Relaxed structures: amorphous Sb25Ga14Te61

A learned potential made each cell by melting and quenching, and DFT then relaxed it at 0 K.

A cell of the glass, with its volume free (Ga14Sb24Te60), relaxed in r2SCAN+rVV10:
98
Lattice="14.9761 0 0 0 14.9761 0 0 0 14.9761" pbc="T T T"
Sb 3.104 1.404 0.448
Sb 11.472 1.108 0.508
Te 7.307 10.07 0.519
Te 8.942 6.72 0.986
Ga 10.693 8.736 1.141
Te 1.409 14.054 1.093
Te 13.199 7.824 1.268
Te 6.976 3.631 1.625
Ga 10.881 5 1.55
Te 13.971 1.818 1.699
Te 12.178 13.094 1.716
Sb 7.133 0.858 2.244
Te 1.144 5.177 2.243
Te 4.213 11.323 2.181
Te 4.785 6.904 2.353
Te 10.196 2.699 2.619
Sb 3.204 3.021 2.904
Ga 7.914 10.345 3.065
Te 12.275 6.298 3.426
Sb 13.951 14.531 3.466
Te 4.702 0.437 3.629
Sb 7.203 6.509 3.627
Te 8.352 12.884 3.587
Te 10.386 9.437 3.693
Te 0.154 11.347 3.732
Ga 10.858 12.016 3.732
Sb 2.693 13.012 3.819
Te 1.828 8.632 3.931
Sb 14.35 4 4.105
Sb 2.867 6.055 4.683
Te 1.408 1.928 4.834
Te 6.46 9.135 4.874
Sb 11.552 0.219 4.978
Sb 14.374 8.209 5.494
Te 7.52 2.078 5.727
Te 5.803 4.312 5.758
Te 10.042 4.967 6.068
Te 4.186 11.787 6.078
Ga 14.56 11.927 6.214
Te 11.854 12.515 6.192
Ga 2.836 9.588 6.256
Te 0.29 5.684 6.411
Te 12.928 1.969 6.63
Te 7.911 13.546 6.593
Te 0.795 14.064 6.947
Sb 8.289 10.753 7.003
Te 4.013 7.399 7.136
Ga 7.691 5.161 7.377
Te 0.489 9.787 7.636
Sb 2.7 3.136 7.662
Te 11.916 8.551 7.722
Te 4.078 0.746 7.841
Sb 10.419 2.696 7.78
Ga 6.549 1.522 8.169
Ga 10.66 6.385 8.294
Te 8.199 7.467 8.605
Te 6.027 10.44 8.74
Ga 14.882 14.707 9.306
Te 0.451 2.384 9.422
Te 7.729 14.497 9.351
Te 12.235 14.85 9.42
Te 7.54 3.599 9.51
Te 11.589 4.43 9.718
Te 9.84 11.464 9.743
Sb 4.697 12.968 10.064
Sb 5.887 6.3 10.198
Ga 11.501 9.422 10.186
Te 14.738 6.106 10.349
Te 3.723 4.08 10.461
Te 3.667 8.239 10.468
Te 2.269 11.432 10.574
Sb 7.663 10.056 11.084
Te 13.894 10.224 11.123
Ga 1.086 13.663 11.154
Ga 2.171 6.127 11.28
Ga 2.113 2.229 11.518
Sb 10.114 2.025 11.573
Sb 11.824 13.162 11.611
Te 10.918 7.533 11.902
Te 3.306 14.906 12.026
Te 6.112 11.981 12.388
Sb 13.677 7.544 12.496
Te 6.639 6.984 12.826
Sb 6.325 2.062 12.978
Te 9.758 14.502 12.964
Te 12.508 2.628 13.095
Te 14.27 13.855 13.234
Sb 4.223 8.47 13.305
Te 8.729 3.369 13.628
Te 1.096 2.744 13.836
Te 2.386 6.403 13.853
Sb 13.607 11.162 13.859
Te 12.734 5.14 14.55
Te 9.856 10.702 14.615
Te 4.913 3.885 14.719
Sb 3.03 12.169 14.731
Te 6.422 14.791 14.684
Te 1.018 10.119 14.848

A cell of the glass, with its volume free (Ga14Sb26Te62), relaxed in r2SCAN+rVV10:
102
Lattice="15.2397 0 0 0 15.2397 0 0 0 15.2397" pbc="T T T"
Sb 7.451 8.26 0.208
Te 5.272 6.441 0.31
Te 10.132 10.601 0.286
Te 9.729 5.93 0.671
Te 14.645 10.969 0.698
Ga 9.934 0.87 0.857
Ga 9.333 13.002 0.89
Te 0.52 6.123 1.109
Te 2.956 13.963 1.335
Te 2.858 9.065 1.366
Sb 0.131 13.696 1.424
Te 0.339 2.049 1.825
Te 13.289 4.91 1.792
Sb 4.945 11.039 1.821
Sb 11.796 7.482 1.926
Te 4.998 2.156 2.093
Te 11.338 14.228 2.128
Te 7.175 13.413 2.338
Ga 2.672 1.074 2.505
Te 8.957 2.488 2.614
Ga 0.914 10.133 2.789
Sb 4.691 7.115 3.028
Te 6.882 9.268 3.003
Te 10.137 10.054 3.01
Te 2.684 5.1 3.879
Te 12.6 11.277 3.931
Te 6.982 5.407 3.961
Te -0.001 7.996 4.098
Te 0.402 12.389 4.118
Te 13.738 0.468 4.52
Sb 7.791 0.709 4.511
Sb 4.891 3.53 4.575
Te 10.925 6.649 4.635
Sb 13.005 4.755 4.704
Sb 8.066 12.104 4.73
Sb 11.419 2.213 5.142
Sb 3.261 13.106 5.095
Sb 10.085 14.236 5.128
Te 2.648 0.767 5.233
Te 3.886 9.876 5.352
Sb 13.036 9.091 5.697
Te 6.032 13.381 6.29
Te 8.512 2.768 6.449
Sb 7.258 7.313 6.355
Sb 1.984 8.211 6.616
Sb 0.103 0.837 6.698
Te 0.63 3.717 6.784
Te 0.159 10.379 6.868
Te 10.183 10.198 7.072
Te 4.856 6.17 7.247
Te 12.292 2.206 7.909
Te 9.331 5.972 7.903
Te 13.648 6.67 7.943
Te 2.509 13.138 7.873
Te 9.206 14.161 7.939
Sb 4.638 11.152 8.023
Te 13.348 12.81 8.275
Ga 9.793 1.466 8.377
Sb 3.034 3.121 8.546
Ga 10.854 12.205 8.718
Te 5.447 0.826 8.925
Te 6.989 9.152 8.855
Sb 14.599 4.302 9.316
Te 2.898 9.172 9.4
Ga 5.033 7.508 9.525
Te 7.503 4.754 9.571
Sb 9.829 8.871 9.661
Sb 14.809 10.739 9.653
Te 1.973 5.441 10.031
Te 13.14 8.417 10.047
Te 1.443 1.614 10.382
Te 5.793 12.237 10.682
Sb 3.935 14.471 10.727
Te 9.146 1.237 10.984
Te 9.926 11.386 10.992
Te 12.37 15.218 11.025
Sb 6.409 2.227 11.322
Sb 14.819 13.81 11.34
Te 11.28 5.112 11.487
Te 4.804 6.465 11.88
Ga 7.329 5.815 11.961
Ga 1.785 3.673 12.063
Sb 4.299 10.368 12.28
Te 13.464 11.504 12.378
Te 8.585 8.055 12.544
Ga 9.967 3.201 12.628
Te 1.326 8.216 12.755
Te 5.31 0.277 13.004
Te 14.608 4.084 13.14
Te 2.416 12.296 13.078
Ga 10.656 6.653 13.49
Ga 0.461 10.57 13.511
Te 7.734 3.938 13.805
Sb 12.216 14.835 13.808
Te 15.2 15.182 13.817
Ga 14.822 6.66 13.869
Te 3.382 3.529 14.056
Te 8.925 14.604 14.129
Te 12.691 8.17 14.167
Te 6.217 10.918 14.493
Te 11.618 2.289 14.597
Ga 1.106 3.697 15.219

A cell of the glass, with its volume free (Ga14Sb24Te60), relaxed in r2SCAN+rVV10:
98
Lattice="14.9749 0 0 0 14.9749 0 0 0 14.9749" pbc="T T T"
Te 12.772 2.888 0.075
Ga 13.458 12.97 0.213
Te 11.327 11.372 0.472
Te 9.619 0.352 0.737
Te 9.036 8.582 0.886
Sb 11.712 5.404 0.994
Ga 3.533 14.467 0.992
Te 14.298 8.296 1.055
Sb 7.121 10.669 1.071
Te 1.996 1.621 1.284
Te 2.807 12.115 1.737
Te 3.611 8.689 1.795
Ga 3.738 6.079 1.992
Te 5.948 14.576 2.039
Te 14.378 5.744 2.184
Te 14.025 14.522 2.197
Sb 6.124 2.719 2.422
Te 6.33 5.679 2.511
Sb 12.023 1.833 2.814
Te 10.107 12.414 2.814
Te 10.366 4.319 3.228
Sb 3.508 2.39 3.692
Te 14.877 10.894 3.727
Te 11.434 8.577 3.948
Te 7.022 9.322 3.931
Te 2.59 5.017 4.118
Te 3.841 12.756 4.254
Ga 9.525 10.347 4.382
Te 14.202 2.95 4.606
Sb 13.082 13.098 4.594
Sb 12.822 5.614 4.863
Ga 5.048 10.496 5.226
Sb 5.68 6.196 5.287
Te 2.955 8.901 5.313
Te 11.052 0.527 5.515
Ga 13.449 9.355 5.459
Te 0.371 14.495 5.638
Te 7.293 14.855 5.602
Sb 8.067 2.801 5.791
Sb 1.534 11.895 5.848
Te 5.326 3.461 6.17
Te 14.868 7.259 6.157
Te 8.392 6.043 6.275
Ga 12.825 2.003 6.79
Te 9.017 11.45 6.757
Te 13.349 11.269 7.295
Te 11.678 4.314 7.388
Sb 9.183 14.45 7.649
Te 5.506 10.894 7.786
Te 3.095 14.287 7.753
Te 10.925 8.085 7.945
Ga 3.464 9.209 7.879
Sb 5.508 0.832 8.26
Te 1.071 4.134 8.338
Ga 11.01 10.675 8.269
Te 8.579 2.387 8.561
Te 4.186 6.821 8.759
Te 13.415 0.802 9.017
Ga 13.623 4.902 9.051
Sb 7.445 5.914 9.104
Te 13.397 7.618 9.246
Te 1.649 10.351 9.403
Sb 1.32 1.135 9.817
Sb 3.445 12.397 9.923
Te 7.642 8.64 9.975
Te 6.961 13.923 9.961
Te 4.275 2.169 10.485
Te 9.961 5.297 10.616
Te 10.518 11.779 10.613
Sb 2.451 4.807 10.75
Sb 13.328 12.753 10.843
Ga 5.321 7.84 10.94
Te 13.096 3.716 11.337
Sb 7.36 1.353 11.44
Sb 11.549 7.623 11.433
Te 1.32 13.681 11.477
Te 0.722 7.078 11.593
Te 10.181 1.181 11.721
Te 5.881 5.477 11.992
Te 1.117 2.746 12.422
Te 4.193 9.598 12.521
Te 13.349 10.488 12.633
Ga 8.364 5.925 12.651
Sb 13.49 5.987 12.99
Te 8.564 8.554 12.993
Te 13.144 14.58 13.069
Te 4.029 14.414 13.356
Te 7.505 12.261 13.481
Sb 10.225 13.476 13.553
Ga 3.27 2.005 13.881
Ga 10.312 2.333 14.089
Sb 6.709 0.052 14.226
Sb 1.793 8.157 14.505
Te 0.371 11.277 14.458
Te 5.603 3.082 14.631
Sb 5.783 8.496 14.635
Te 8.935 4.466 14.735
Te 2.631 5.471 14.679

A cell of the glass, with its volume free (Ga14Sb26Te62), relaxed in r2SCAN+rVV10:
102
Lattice="15.282 0 0 0 15.282 0 0 0 15.282" pbc="T T T"
Te 11.942 6.094 0.357
Sb 9.577 12.552 0.441
Te 13.162 1.633 0.484
Ga 0.925 11.027 0.488
Sb 14.661 6.651 0.865
Te 9.063 0.09 0.965
Te 8.488 5.556 1.06
Te 14.284 12.776 1.201
Sb 4.377 13.905 1.244
Te 1.994 0.222 1.682
Ga 12.437 3.898 1.661
Te 4.713 4.34 1.786
Ga 7.701 9.477 1.782
Te 5.281 8.369 1.852
Te 7.151 12.043 1.939
Sb 7.426 3.456 2.557
Te 2.445 10.87 2.595
Te 14.883 4.392 2.717
Sb 11.235 0.249 2.984
Te 11.251 12.083 3.076
Te 14.602 8.41 3.17
Te 10.6 3 3.294
Ga 5.104 6.35 3.541
Sb 11.447 8.792 3.529
Sb 0.893 13.092 3.565
Te 5.494 15.004 3.605
Te 8.592 8.97 4.233
Te 14.004 0.21 4.377
Te 11.32 6.104 4.428
Ga 13.925 6.217 4.483
Sb 8.921 11.991 4.644
Te 7.289 5.341 4.802
Te 2.963 6.6 4.937
Te 5.027 10.472 5.112
Te 2.03 2.159 5.176
Ga 5.038 13.185 5.419
Te 9.733 14.998 5.364
Sb 14.473 2.732 5.74
Te 5.775 3.206 5.732
Te 14.531 11.493 5.666
Ga 3.346 4.241 5.955
Sb 12.283 13.652 6.012
Sb 12.252 9.359 6.325
Te 2.57 13.492 6.355
Te 0.889 9.47 6.759
Te 11.396 2.987 6.944
Ga 3.105 10.993 6.908
Te 14.656 5.831 6.994
Te 10.473 11.385 7.181
Te 6.792 13.541 7.339
Te 10.375 7.374 7.501
Te 6.316 6.997 7.58
Sb 6.679 9.805 7.572
Sb 0.111 0.977 7.828
Ga 12.161 5.394 7.781
Te 2.884 4.552 8.527
Sb 3.5 7.376 8.564
Te 13.105 14.629 8.567
Sb 5.034 0.022 8.682
Te 4.414 10.528 9.148
Te 7.206 1.781 9.302
Ga 0.235 9.727 9.403
Sb 11.955 2.073 9.581
Te 14.694 2.767 9.918
Ga 10.038 8.067 10.045
Te 9.351 14.252 10.026
Te 13.078 10.559 10.199
Sb 5.434 3.949 10.294
Te 9.183 5.468 10.334
Te 1.432 11.869 10.279
Te 0.893 7.433 10.399
Te 11.948 4.924 10.467
Te 8.132 9.804 10.484
Te 3.267 2.211 10.877
Te 4.819 7.072 11.092
Te 5.072 13.872 11.153
Te 12.052 8.485 11.69
Sb 10.13 12.242 11.819
Sb 7.51 0.096 11.913
Sb 2.925 8.777 12.429
Sb 14.992 11.814 12.484
Te 10.108 2.156 12.563
Te 15.224 0.159 12.691
Sb 2.102 4.835 12.692
Sb 7.284 8.402 12.958
Sb 3.414 0.48 13.145
Te 14.565 4.851 13.105
Te 6.366 3.776 13.19
Sb 9.027 4.705 13.305
Te 7.825 12.749 13.376
Te 11.93 13.665 13.58
Te 5.276 10.106 13.755
Ga 14.994 2.421 13.944
Te 15.166 9.344 13.995
Te 2.299 12.469 13.982
Ga 11.002 0.661 14.499
Te 2.76 6.894 14.561
Te 2.216 2.838 14.792
Te 5.722 0.596 14.872
Te 9.282 9.089 14.985
Ga 0.648 14.32 15.003
Sb 5.795 6.249 15.162

A cell of the glass, with its volume free (Ga14Sb24Te60), relaxed in r2SCAN+rVV10:
98
Lattice="14.9542 0 0 0 14.9542 0 0 0 14.9542" pbc="T T T"
Te 10.054 9.573 0.147
Te 4.907 0.897 0.495
Te 1.994 7.148 0.533
Te 12.668 0.888 0.576
Sb 7.597 3.004 0.943
Sb 10.072 14.677 0.989
Te 0.784 2.957 1.11
Te 9.163 5.39 1.547
Te 12.9 6.444 1.599
Te 6.447 8.091 1.873
Sb 11.448 3.697 2.177
Te 4.216 4.605 2.229
Te 0.381 11.592 2.201
Ga 3.981 7.24 2.313
Te 7.618 12.659 2.349
Sb 12.914 10.191 2.406
Sb 14.748 0.592 2.522
Sb 5.097 10.983 2.599
Sb 0.474 7.732 2.822
Te 9.481 1.574 3.037
Ga 1.936 3.901 3.335
Te 3.691 13.414 3.317
Sb 6.187 14.756 3.555
Te 11.566 12.426 3.702
Te 9.824 8.438 3.927
Te 2.941 9.024 3.976
Te 6.075 3.706 4.284
Te 2.431 1.617 4.525
Te 13.173 1.486 4.693
Te 10.378 4.743 4.702
Te 0.528 5.585 4.692
Sb 7.092 7.507 4.655
Te 0.593 12.711 4.882
Sb 9.156 11.255 5.049
Te 13.653 9.223 5.089
Te 6.217 10.03 5.75
Te 4.471 5.547 5.909
Te 9.529 14.195 5.866
Ga 11.282 8.342 6.12
Sb 13.082 11.892 6.126
Ga 0.434 1.645 6.176
Sb 12.557 4.166 6.268
Te 6.33 13.945 6.433
Sb 3.501 14.002 6.748
Te 7.785 3.048 6.828
Sb 1.925 9.829 6.992
Te 10.537 10.452 7.44
Sb 11.834 14.514 7.419
Ga 6.35 5.083 7.654
Te 11.811 6.48 7.94
Te 0.643 3.593 8.014
Sb 14.807 6.743 8.011
Te 7.916 7.274 8
Te 3.114 7.405 8.023
Ga 6.446 1.162 8.128
Te 0.224 14.724 8.054
Te 11.501 2.321 8.407
Te 3.541 11.628 8.504
Te 3.874 1.206 8.586
Sb 5.866 9.42 8.592
Te 14.482 9.567 8.837
Ga 14.006 1.864 9.219
Te 7.622 11.709 9.172
Te 11.154 13.398 9.914
Te 5.831 4.478 10.143
Te 7.97 0.817 10.191
Sb 2.944 5.045 10.428
Ga 7.682 6.43 10.555
Te 14.819 5.972 10.741
Te 10.933 9.274 10.849
Te 9.64 4.78 10.937
Te 0.484 12.329 10.954
Ga 0.305 8.551 11.241
Ga 7.096 13.53 11.155
Ga 8.612 10.426 11.295
Sb 1.887 0.214 11.412
Ga 13.239 13.74 11.365
Te 2.814 9.24 11.509
Te 4.484 13.456 11.723
Te 14.042 1.327 11.782
Te 6.833 8.532 11.882
Te 2.742 2.95 12.511
Sb 11.281 6.369 12.575
Te 3.56 6.821 12.577
Sb 5.518 1.995 12.827
Te 8.471 12.372 13.05
Ga 11.787 10.041 13.164
Te 14.079 8.82 13.589
Te 12.555 12.569 13.737
Te 11.888 3.819 13.815
Te 6.327 4.532 13.777
Sb 0.397 11.733 13.784
Te 8.944 1.451 13.938
Sb 8.944 7.136 14.152
Te 1.517 14.468 14.228
Ga 4.104 13.59 14.33
Sb 14.313 5.057 14.606
Te 4.287 11.052 14.873

A cell of the glass, with its volume free (Ga14Sb26Te62), relaxed in r2SCAN+rVV10:
102
Lattice="15.2698 0 0 0 15.2698 0 0 0 15.2698" pbc="T T T"
Sb 11.595 10.058 0.068
Sb 5.081 13.992 0.438
Te 1.478 11.864 0.463
Te 13.983 8.371 0.619
Sb 4.066 10.066 0.555
Te 8.958 12.218 0.555
Sb 1.455 6.651 0.91
Te 6.547 8.366 1.008
Sb 13.366 2.491 1.406
Te 2.335 0.694 1.545
Te 8.421 3.811 1.566
Te 3.717 5.08 1.678
Sb 11.084 13.713 1.755
Te 14.819 15.254 1.821
Te 7.341 15.171 1.973
Te 10.35 8.636 2.198
Te 13.133 11.837 2.202
Te 5.228 1.812 2.406
Te 2.306 8.811 2.734
Te 4.902 11.964 2.695
Sb 7.649 11.147 2.911
Te 10.937 1.582 3.404
Sb 0.702 3.016 3.636
Te 6.392 7.809 3.738
Ga 11.879 10.083 3.7
Te 0.014 5.759 3.764
Te 12.334 5.27 4.026
Sb 3.787 6.708 4.056
Sb 1.02 12.86 4.378
Sb 7.588 13.673 4.445
Sb 10.511 14.095 4.575
Sb 6.848 4.081 4.733
Te 13.999 9.017 4.893
Te 2.748 15.051 4.975
Te 3.028 3.594 5.217
Sb 9.57 5.128 5.249
Ga 12.309 2.811 5.267
Te 10.616 11.116 5.754
Ga 12.341 7.222 5.899
Te 14.018 13.512 5.894
Te 14.675 2.114 6.022
Te 2.231 10.983 6.02
Te 9.785 7.787 6.054
Te 6.817 1.651 6.159
Ga 13.195 11.091 6.459
Sb 1.112 4.975 6.947
Te 5.718 5.429 6.984
Te 10.471 3.205 7.231
Te 2.278 7.592 7.273
Te 7.149 11.976 7.44
Te 3.905 14.409 7.375
Sb 4.702 2.88 7.841
Te 13.604 6.285 8.074
Te 10.709 14.444 8.109
Ga 1.094 11.123 8.351
Te 6.354 9.43 8.463
Te 13.863 10.358 8.842
Ga 12.227 4.198 8.962
Ga 9.135 12.499 9.07
Sb 2.136 0.3 9.235
Sb 8.208 0.911 9.318
Te 2.131 4.16 9.46
Te 8.7 6.333 9.474
Te 0.271 13.425 9.56
Te 13.726 2.165 9.664
Sb 2.37 7.165 10.049
Ga 11.857 0.451 10.15
Te 5.179 6.691 10.134
Te 2.898 10.363 10.125
Ga 8.246 8.872 10.193
Te 10.263 10.511 10.237
Te 6.343 2.985 10.287
Sb 12.692 7.732 10.55
Te 10.876 5.412 10.937
Te 4.164 14.565 10.914
Te 7.746 13.853 11.009
Te 9.924 1.897 11.451
Ga 1.283 11.874 11.572
Te 12.128 13.683 11.835
Ga 4.945 1.553 12.022
Te 14.483 6.136 12.032
Te 14.361 10.738 12.461
Te 7.261 9.123 12.675
Te 0.63 0.187 12.891
Te 3.349 3.317 13.041
Te 7.723 4.908 13.027
Sb 5.633 6.909 12.961
Sb 9.736 14.781 13.019
Te 10.809 8.177 13.193
Sb 2.679 13.327 13.437
Te 2.419 8.115 13.803
Te 6.689 0.861 13.894
Te 5.628 11.909 13.888
Ga 12.893 6.775 13.998
Te 12.313 1.355 14.248
Ga 0.458 9.79 14.397
Sb 13.843 14.228 14.405
Ga 1.719 1.975 14.572
Te 0.024 3.896 15
Te 11.582 4.728 14.99
Sb 9.138 6.115 15.229
Sb 6.101 3.403 15.261
